Relaxed structures: R-3m KLaTe2(10-14) on Fm-3m SrTe(100)

1 cell of KLaTe2(10-14) on 2 of SrTe(100), with [1-210] along [011]; the film is strained by +0.7% and −3.0% in the plane and +0.6% along its normal. The learned potential PET-MAD placed the film on the substrate, for up to three pairs of terminations. DFT then relaxed up to 6 Å on each side of the interface, with the rest of the substrate held and the rest of the film rigid, and the same atoms of each slab alone.

The interface (6 K, 6 La, 12 Sr and 24 Te atoms), relaxed in r2SCAN+rVV10:
48
Lattice="4.723 0 0 0 9.446 0 0 0 50.4" pbc="T T F"
Te 0.004 0.004 6.654
Te 0.004 4.727 6.654
Sr 2.368 2.364 6.781
Sr 2.368 7.087 6.781
Sr 0.007 0.005 9.996
Te 2.365 2.365 10.039
Sr 0.007 4.728 9.996
Te 2.365 7.089 10.039
Te 0 0 13.346
Sr 2.361 2.361 13.346
Te 0 4.723 13.346
Sr 2.361 7.085 13.346
Sr 0 0 16.686
Te 2.361 2.361 16.686
Sr 0 4.723 16.686
Te 2.361 7.085 16.686
Te 4.717 0.007 20.01
Sr 2.356 2.358 20.007
Te 4.717 4.704 20.021
Sr 2.356 7.075 20.003
Sr 4.713 4.759 23.348
Te 2.352 7.063 23.292
Sr 4.713 9.386 23.322
Te 2.352 2.364 23.386
Te 4.711 0.135 26.617
La 2.35 2.265 26.644
Te 4.711 4.515 26.747
K 2.349 7.071 26.722
Te 2.349 2.377 29.897
La 4.711 4.552 30.012
K 4.711 9.287 30.068
Te 2.349 6.746 30.189
Te 4.713 4.566 33.267
K 2.347 2.031 33.416
La 2.348 6.75 33.415
Te 4.706 8.939 33.565
Te 2.351 6.761 36.664
K 4.709 4.226 36.813
La 4.709 8.944 36.813
Te 2.344 1.688 36.963
Te 4.708 8.958 40.055
La 2.348 1.685 40.209
K 2.345 6.439 40.213
Te 4.704 3.904 40.251
Te 2.348 1.809 43.431
La 4.707 4.043 43.372
K 4.71 8.647 43.599
Te 2.345 6.081 43.768

The strained slab of R-3m KLaTe2(10-14) alone (6 K, 6 La and 12 Te atoms), relaxed in r2SCAN+rVV10:
24
Lattice="4.723 0 0 0 9.446 0 0 0 30.72" pbc="T T F"
Te 4.714 0.192 6.709
K 2.351 7.074 6.88
Te 4.711 4.465 7.039
La 2.352 2.234 7.106
Te 2.351 2.376 10.226
La 4.713 4.593 10.26
K 4.715 9.289 10.268
Te 2.348 6.766 10.415
Te 4.713 4.585 13.509
K 2.347 2.05 13.659
La 2.348 6.769 13.658
Te 4.706 8.958 13.808
Te 2.351 6.78 16.907
K 4.709 4.245 17.056
La 4.709 8.963 17.055
Te 2.344 1.707 17.205
Te 4.708 8.977 20.297
La 2.348 1.704 20.452
Te 4.704 3.923 20.494
K 2.345 6.458 20.455
La 4.707 4.062 23.614
Te 2.348 1.828 23.673
K 4.71 8.666 23.842
Te 2.345 6.099 24.011
